Relaxed structures from a DFT study of PH3 adsorbed on bare Al(111)

They can include metastable forms and reference structures, such as a clean host or a free molecule. Learned potentials proposed many of the starting structures, and made any amorphous part.

The free adsorbate (3 H and 1 P atoms), relaxed in r2SCAN+rVV10:
4
pbc="F F F"
P -0.491 -0.084 -0.304
H 0.751 -0.674 -0.653
H 0.093 1.194 -0.107
H -0.353 -0.435 1.064

A slab (64 Al, 3 H and 1 P atoms), relaxed in r2SCAN+rVV10 with the first 32 atoms held:
68
Lattice="11.281 0 0 -5.6405 9.7697 0 0 0 24" pbc="T T F"
Al 0 1.628 5
Al 2.82 1.628 5
Al 5.641 1.628 5
Al 8.461 1.628 5
Al -1.41 4.071 5
Al 1.41 4.071 5
Al 4.23 4.071 5
Al 7.051 4.071 5
Al -2.82 6.513 5
Al 0 6.513 5
Al 2.82 6.513 5
Al 5.641 6.513 5
Al -4.23 8.956 5
Al -1.41 8.956 5
Al 1.41 8.956 5
Al 4.23 8.956 5
Al 1.41 0.814 7.303
Al 4.23 0.814 7.303
Al 7.051 0.814 7.303
Al 9.871 0.814 7.303
Al 0 3.257 7.303
Al 2.82 3.257 7.303
Al 5.641 3.257 7.303
Al 8.461 3.257 7.303
Al -1.41 5.699 7.303
Al 1.41 5.699 7.303
Al 4.23 5.699 7.303
Al 7.051 5.699 7.303
Al -2.82 8.141 7.303
Al 0 8.141 7.303
Al 2.82 8.141 7.303
Al 5.641 8.141 7.303
Al 2.802 0.006 9.623
Al 5.62 0.011 9.616
Al 8.458 0.002 9.617
Al 11.275 0.003 9.633
Al 1.4 2.446 9.627
Al 9.868 2.444 9.617
Al 4.214 2.451 9.621
Al 7.034 2.452 9.614
Al -0.003 4.905 9.616
Al 2.814 4.889 9.63
Al 5.625 4.895 9.621
Al 8.441 4.898 9.616
Al -1.413 7.329 9.619
Al 1.391 7.32 9.616
Al 4.222 7.334 9.627
Al 7.036 7.34 9.623
Al 5.622 1.641 11.948
Al 8.446 1.637 11.926
Al -1.434 4.075 11.911
Al 1.405 4.073 11.947
Al 7.03 4.081 11.948
Al -2.847 6.522 11.933
Al 2.816 6.516 11.947
Al -1.431 8.974 11.933
Al 1.394 8.974 11.91
Al -0.011 1.634 11.962
Al 2.806 1.637 11.958
Al 4.219 4.077 11.957
Al 5.625 6.521 11.959
Al -4.249 8.966 11.968
Al 4.22 8.962 11.962
Al -0.015 6.522 12.055
P 0.004 6.514 14.58
H 0.018 5.275 15.261
H -1.062 7.123 15.283
H 1.078 7.133 15.259

A slab (64 Al, 3 H and 1 P atoms), relaxed in r2SCAN+rVV10 with the first 32 atoms held:
68
Lattice="11.281 0 0 -5.6405 9.7697 0 0 0 24" pbc="T T F"
Al 0 1.628 5
Al 2.82 1.628 5
Al 5.641 1.628 5
Al 8.461 1.628 5
Al -1.41 4.071 5
Al 1.41 4.071 5
Al 4.23 4.071 5
Al 7.051 4.071 5
Al -2.82 6.513 5
Al 0 6.513 5
Al 2.82 6.513 5
Al 5.641 6.513 5
Al -4.23 8.956 5
Al -1.41 8.956 5
Al 1.41 8.956 5
Al 4.23 8.956 5
Al 1.41 0.814 7.303
Al 4.23 0.814 7.303
Al 7.051 0.814 7.303
Al 9.871 0.814 7.303
Al 0 3.257 7.303
Al 2.82 3.257 7.303
Al 5.641 3.257 7.303
Al 8.461 3.257 7.303
Al -1.41 5.699 7.303
Al 1.41 5.699 7.303
Al 4.23 5.699 7.303
Al 7.051 5.699 7.303
Al -2.82 8.141 7.303
Al 0 8.141 7.303
Al 2.82 8.141 7.303
Al 5.641 8.141 7.303
Al 2.799 0.011 9.616
Al 5.638 0.002 9.617
Al 8.455 0.004 9.633
Al 11.263 0.006 9.623
Al 7.048 2.444 9.617
Al 9.861 2.447 9.627
Al 1.394 2.451 9.621
Al 4.214 2.452 9.614
Al -2.823 4.905 9.616
Al -0.007 4.889 9.631
Al 2.805 4.895 9.622
Al 5.621 4.898 9.616
Al -1.429 7.32 9.616
Al 1.401 7.334 9.627
Al 4.216 7.34 9.623
Al 7.048 7.329 9.619
Al 2.801 1.641 11.948
Al 5.626 1.637 11.926
Al -1.415 4.073 11.947
Al 4.21 4.081 11.948
Al 7.027 4.076 11.91
Al -0.004 6.516 11.948
Al 5.613 6.522 11.932
Al -4.251 8.974 11.932
Al -1.426 8.974 11.91
Al -0.014 1.637 11.959
Al 8.45 1.635 11.963
Al 1.399 4.077 11.958
Al 2.805 6.521 11.959
Al 1.399 8.963 11.963
Al 4.212 8.966 11.968
Al -2.836 6.522 12.054
P -2.822 6.516 14.578
H -2.806 5.278 15.261
H -3.892 7.123 15.277
H -1.752 7.139 15.262

A slab (64 Al, 3 H and 1 P atoms), relaxed in r2SCAN+rVV10 with the first 32 atoms held:
68
Lattice="11.281 0 0 -5.6405 9.7697 0 0 0 24" pbc="T T F"
Al 0 1.628 5
Al 2.82 1.628 5
Al 5.641 1.628 5
Al 8.461 1.628 5
Al -1.41 4.071 5
Al 1.41 4.071 5
Al 4.23 4.071 5
Al 7.051 4.071 5
Al -2.82 6.513 5
Al 0 6.513 5
Al 2.82 6.513 5
Al 5.641 6.513 5
Al -4.23 8.956 5
Al -1.41 8.956 5
Al 1.41 8.956 5
Al 4.23 8.956 5
Al 1.41 0.814 7.303
Al 4.23 0.814 7.303
Al 7.051 0.814 7.303
Al 9.871 0.814 7.303
Al 0 3.257 7.303
Al 2.82 3.257 7.303
Al 5.641 3.257 7.303
Al 8.461 3.257 7.303
Al -1.41 5.699 7.303
Al 1.41 5.699 7.303
Al 4.23 5.699 7.303
Al 7.051 5.699 7.303
Al -2.82 8.141 7.303
Al 0 8.141 7.303
Al 2.82 8.141 7.303
Al 5.641 8.141 7.303
Al 2.802 0.006 9.623
Al 5.62 0.011 9.616
Al 8.458 0.002 9.617
Al 11.275 0.003 9.633
Al 1.4 2.446 9.627
Al 9.868 2.444 9.617
Al 4.214 2.451 9.621
Al 7.034 2.452 9.614
Al -0.003 4.905 9.616
Al 2.813 4.889 9.631
Al 5.625 4.895 9.621
Al 8.441 4.898 9.616
Al -1.413 7.329 9.619
Al 1.391 7.32 9.616
Al 4.222 7.334 9.627
Al 7.036 7.34 9.623
Al 5.621 1.641 11.948
Al 8.446 1.637 11.926
Al -1.434 4.075 11.91
Al 1.405 4.072 11.947
Al 7.03 4.081 11.948
Al -2.848 6.522 11.932
Al 2.816 6.516 11.948
Al -1.431 8.974 11.933
Al 1.394 8.974 11.91
Al -0.011 1.634 11.962
Al 2.806 1.637 11.958
Al 4.219 4.077 11.958
Al 5.625 6.521 11.959
Al -4.249 8.966 11.968
Al 4.219 8.962 11.963
Al -0.016 6.522 12.054
P -0.002 6.515 14.578
H 0.02 5.277 15.261
H -1.075 7.117 15.277
H 1.065 7.143 15.26

A slab (64 Al, 3 H and 1 P atoms), relaxed in r2SCAN+rVV10 with the first 32 atoms held:
68
Lattice="11.281 0 0 -5.6405 9.7697 0 0 0 24" pbc="T T F"
Al 0 1.628 5
Al 2.82 1.628 5
Al 5.641 1.628 5
Al 8.461 1.628 5
Al -1.41 4.071 5
Al 1.41 4.071 5
Al 4.23 4.071 5
Al 7.051 4.071 5
Al -2.82 6.513 5
Al 0 6.513 5
Al 2.82 6.513 5
Al 5.641 6.513 5
Al -4.23 8.956 5
Al -1.41 8.956 5
Al 1.41 8.956 5
Al 4.23 8.956 5
Al 1.41 0.814 7.303
Al 4.23 0.814 7.303
Al 7.051 0.814 7.303
Al 9.871 0.814 7.303
Al 0 3.257 7.303
Al 2.82 3.257 7.303
Al 5.641 3.257 7.303
Al 8.461 3.257 7.303
Al -1.41 5.699 7.303
Al 1.41 5.699 7.303
Al 4.23 5.699 7.303
Al 7.051 5.699 7.303
Al -2.82 8.141 7.303
Al 0 8.141 7.303
Al 2.82 8.141 7.303
Al 5.641 8.141 7.303
Al 2.801 0.006 9.623
Al 5.619 0.011 9.616
Al 8.458 0.002 9.617
Al 11.275 0.004 9.632
Al 1.399 2.447 9.627
Al 9.868 2.444 9.617
Al 4.214 2.451 9.621
Al 7.034 2.452 9.614
Al -0.003 4.905 9.616
Al 2.813 4.889 9.631
Al 5.625 4.895 9.621
Al 8.441 4.898 9.616
Al -1.413 7.329 9.619
Al 1.391 7.32 9.616
Al 4.221 7.335 9.627
Al 7.036 7.34 9.623
Al 5.621 1.642 11.948
Al 8.446 1.637 11.926
Al -1.434 4.076 11.911
Al 1.405 4.073 11.947
Al 7.03 4.081 11.948
Al -2.848 6.522 11.932
Al 2.816 6.517 11.948
Al -1.432 8.975 11.932
Al 1.394 8.974 11.91
Al -0.012 1.635 11.962
Al 2.805 1.638 11.958
Al 4.219 4.078 11.958
Al 5.625 6.522 11.958
Al -4.249 8.967 11.968
Al 4.219 8.963 11.962
Al -0.016 6.523 12.055
P -0.002 6.518 14.579
H 0.014 5.281 15.264
H -1.072 7.125 15.278
H 1.068 7.142 15.26

A slab (64 Al, 3 H and 1 P atoms), relaxed in rev-vdW-DF2 with the first 32 atoms held:
68
Lattice="11.4311 0 0 -5.7155 9.8996 0 0 0 24.3192" pbc="T T F"
Al 0 1.65 5.066
Al 2.857 1.65 5.066
Al 5.716 1.65 5.066
Al 8.573 1.65 5.066
Al -1.429 4.125 5.066
Al 1.429 4.125 5.066
Al 4.286 4.125 5.066
Al 7.145 4.125 5.066
Al -2.857 6.6 5.066
Al 0 6.6 5.066
Al 2.857 6.6 5.066
Al 5.716 6.6 5.066
Al -4.286 9.075 5.066
Al -1.429 9.075 5.066
Al 1.429 9.075 5.066
Al 4.286 9.075 5.066
Al 1.429 0.825 7.4
Al 4.286 0.825 7.4
Al 7.145 0.825 7.4
Al 10.002 0.825 7.4
Al 0 3.3 7.4
Al 2.858 3.3 7.4
Al 5.716 3.3 7.4
Al 8.573 3.3 7.4
Al -1.429 5.775 7.4
Al 1.429 5.775 7.4
Al 4.286 5.775 7.4
Al 7.145 5.775 7.4
Al -2.857 8.249 7.4
Al 0 8.249 7.4
Al 2.858 8.249 7.4
Al 5.716 8.249 7.4
Al 4.293 2.471 9.745
Al 5.718 4.948 9.748
Al -2.839 4.958 9.738
Al -4.269 7.415 9.737
Al -1.427 7.405 9.738
Al -2.855 9.899 9.748
Al -1.417 2.466 9.761
Al 1.435 2.47 9.75
Al 7.164 2.462 9.752
Al 0.018 4.939 9.764
Al 2.865 4.947 9.751
Al 1.442 7.419 9.76
Al 4.294 7.426 9.754
Al -5.713 9.893 9.754
Al 0.02 9.889 9.753
Al 2.874 9.89 9.765
Al 0.027 1.635 12.127
Al 2.879 1.639 12.115
Al 5.74 1.636 12.108
Al 8.602 1.634 12.14
Al -1.393 4.105 12.125
Al 1.458 4.108 12.129
Al 4.307 4.112 12.115
Al 7.161 4.109 12.081
Al 0.036 6.579 12.122
Al 2.885 6.584 12.128
Al 5.734 6.587 12.1
Al -4.266 9.066 12.096
Al -1.407 9.068 12.084
Al 1.457 9.058 12.14
Al 4.309 9.062 12.141
Al -2.83 6.583 12.204
P -2.809 6.572 14.768
H -2.823 5.329 15.467
H -3.873 7.206 15.475
H -1.723 7.175 15.467

A slab (64 Al, 3 H and 1 P atoms), relaxed in vdW-DF2 with the first 32 atoms held:
68
Lattice="11.5698 0 0 -5.7849 10.0198 0 0 0 24.6144" pbc="T T F"
Al 0 1.67 5.128
Al 2.892 1.67 5.128
Al 5.785 1.67 5.128
Al 8.678 1.67 5.128
Al -1.446 4.175 5.128
Al 1.446 4.175 5.128
Al 4.338 4.175 5.128
Al 7.231 4.175 5.128
Al -2.892 6.68 5.128
Al 0 6.68 5.128
Al 2.892 6.68 5.128
Al 5.785 6.68 5.128
Al -4.338 9.185 5.128
Al -1.446 9.185 5.128
Al 1.446 9.185 5.128
Al 4.338 9.185 5.128
Al 1.446 0.835 7.49
Al 4.338 0.835 7.49
Al 7.231 0.835 7.49
Al 10.124 0.835 7.49
Al 0 3.34 7.49
Al 2.892 3.34 7.49
Al 5.785 3.34 7.49
Al 8.678 3.34 7.49
Al -1.446 5.845 7.49
Al 1.446 5.845 7.49
Al 4.338 5.845 7.49
Al 7.231 5.845 7.49
Al -2.892 8.349 7.49
Al 0 8.349 7.49
Al 2.892 8.349 7.49
Al 5.785 8.349 7.49
Al -1.42 2.486 9.873
Al 1.469 2.492 9.878
Al 4.359 2.494 9.87
Al 7.255 2.488 9.868
Al -2.868 4.993 9.852
Al 0.031 4.992 9.868
Al 2.915 4.997 9.878
Al 5.803 4.997 9.867
Al -4.321 7.505 9.857
Al -1.419 7.503 9.852
Al 1.476 7.502 9.873
Al 4.36 7.503 9.879
Al -5.764 10.008 9.878
Al -2.872 10.012 9.867
Al 0.026 10.008 9.868
Al 2.918 10.005 9.879
Al -2.854 6.658 12.236
Al 0.041 1.647 12.296
Al 2.932 1.649 12.284
Al 5.823 1.648 12.272
Al 8.717 1.647 12.286
Al -1.405 4.149 12.258
Al 1.486 4.152 12.298
Al 4.377 4.152 12.284
Al 7.269 4.152 12.257
Al 0.043 6.657 12.26
Al 2.933 6.656 12.297
Al 5.825 6.656 12.276
Al -4.298 9.162 12.276
Al -1.407 9.164 12.258
Al 1.486 9.162 12.287
Al 4.379 9.162 12.298
H -1.915 4.894 15.857
H -0.886 6.697 15.857
P -2.242 6.276 15.966
H -2.225 6.266 17.392

A slab (64 Al, 3 H and 1 P atoms), relaxed in RPBE with the first 32 atoms held:
68
Lattice="11.4942 0 0 -5.7471 9.9543 0 0 0 24.4536" pbc="T T F"
Al 0 1.659 5.095
Al 2.873 1.659 5.095
Al 5.748 1.659 5.095
Al 8.621 1.659 5.095
Al -1.437 4.148 5.095
Al 1.437 4.148 5.095
Al 4.31 4.148 5.095
Al 7.184 4.148 5.095
Al -2.873 6.636 5.095
Al 0 6.636 5.095
Al 2.873 6.636 5.095
Al 5.748 6.636 5.095
Al -4.31 9.125 5.095
Al -1.437 9.125 5.095
Al 1.437 9.125 5.095
Al 4.31 9.125 5.095
Al 1.437 0.829 7.441
Al 4.31 0.829 7.441
Al 7.184 0.829 7.441
Al 10.058 0.829 7.441
Al 0 3.319 7.441
Al 2.873 3.319 7.441
Al 5.748 3.319 7.441
Al 8.621 3.319 7.441
Al -1.437 5.807 7.441
Al 1.437 5.807 7.441
Al 4.31 5.807 7.441
Al 7.184 5.807 7.441
Al -2.873 8.295 7.441
Al 0 8.295 7.441
Al 2.873 8.295 7.441
Al 5.748 8.295 7.441
Al 2.872 0 9.794
Al -1.432 2.484 9.799
Al 1.437 2.487 9.793
Al 4.312 2.488 9.79
Al 7.197 2.481 9.795
Al -2.862 4.991 9.793
Al 0.011 4.971 9.806
Al 2.875 4.978 9.794
Al 5.746 4.979 9.794
Al -1.443 7.449 9.793
Al -4.294 7.456 9.793
Al 1.443 7.464 9.8
Al 4.314 7.469 9.794
Al 0.013 9.947 9.795
Al 2.883 9.949 9.804
Al 5.746 9.95 9.794
Al 7.19 4.137 12.137
Al 5.754 6.63 12.147
Al -4.301 9.121 12.149
Al -1.425 9.126 12.135
Al 0.014 1.65 12.166
Al 8.638 1.648 12.175
Al 2.883 1.655 12.161
Al 5.761 1.652 12.154
Al -1.415 4.134 12.163
Al 1.453 4.138 12.167
Al 4.319 4.141 12.161
Al 0.022 6.625 12.165
Al 2.888 6.628 12.166
Al 1.454 9.116 12.175
Al 4.322 9.118 12.175
Al -2.858 6.627 12.309
P -2.829 6.611 14.963
H -2.785 5.374 15.67
H -3.909 7.194 15.689
H -1.772 7.255 15.67

The free adsorbate (3 H and 1 P atoms), relaxed in rev-vdW-DF2:
4
pbc="F F F"
P -0.497 -0.085 -0.307
H 0.756 -0.678 -0.656
H 0.094 1.201 -0.107
H -0.354 -0.438 1.07

The free adsorbate (3 H and 1 P atoms), relaxed in vdW-DF2:
4
pbc="F F F"
P -0.488 -0.084 -0.302
H 0.754 -0.679 -0.659
H 0.091 1.202 -0.109
H -0.357 -0.439 1.07

The free adsorbate (3 H and 1 P atoms), relaxed in RPBE:
4
pbc="F F F"
P -0.498 -0.085 -0.308
H 0.758 -0.679 -0.657
H 0.094 1.203 -0.107
H -0.354 -0.438 1.072

A slab (64 Al atoms), relaxed in vdW-DF2 with the first 32 atoms held:
64
Lattice="11.5698 0 0 -5.7849 10.0198 0 0 0 24.6144" pbc="T T F"
Al 0 1.67 5.128
Al 2.892 1.67 5.128
Al 5.785 1.67 5.128
Al 8.678 1.67 5.128
Al -1.446 4.175 5.128
Al 1.446 4.175 5.128
Al 4.338 4.175 5.128
Al 7.231 4.175 5.128
Al -2.892 6.68 5.128
Al 0 6.68 5.128
Al 2.892 6.68 5.128
Al 5.785 6.68 5.128
Al -4.338 9.185 5.128
Al -1.446 9.185 5.128
Al 1.446 9.185 5.128
Al 4.338 9.185 5.128
Al 1.446 0.835 7.49
Al 4.338 0.835 7.49
Al 7.231 0.835 7.49
Al 10.124 0.835 7.49
Al 0 3.34 7.49
Al 2.892 3.34 7.49
Al 5.785 3.34 7.49
Al 8.678 3.34 7.49
Al -1.446 5.845 7.49
Al 1.446 5.845 7.49
Al 4.338 5.845 7.49
Al 7.231 5.845 7.49
Al -2.892 8.349 7.49
Al 0 8.349 7.49
Al 2.892 8.349 7.49
Al 5.785 8.349 7.49
Al -1.42 2.486 9.873
Al 1.469 2.492 9.878
Al 4.359 2.494 9.87
Al 7.255 2.488 9.868
Al -2.868 4.993 9.852
Al 0.031 4.992 9.868
Al 2.915 4.997 9.878
Al 5.803 4.997 9.867
Al -4.321 7.505 9.856
Al -1.419 7.503 9.852
Al 1.476 7.502 9.873
Al 4.36 7.503 9.879
Al -5.764 10.008 9.878
Al -2.872 10.012 9.867
Al 0.026 10.008 9.868
Al 2.918 10.005 9.879
Al -2.854 6.658 12.236
Al 0.041 1.647 12.296
Al 2.932 1.649 12.284
Al 5.823 1.648 12.272
Al 8.717 1.647 12.286
Al -1.405 4.149 12.258
Al 1.486 4.152 12.298
Al 4.377 4.152 12.284
Al 7.269 4.152 12.257
Al 0.043 6.657 12.26
Al 2.933 6.656 12.297
Al 5.825 6.656 12.276
Al -4.298 9.162 12.276
Al -1.407 9.164 12.258
Al 1.486 9.162 12.287
Al 4.379 9.162 12.298
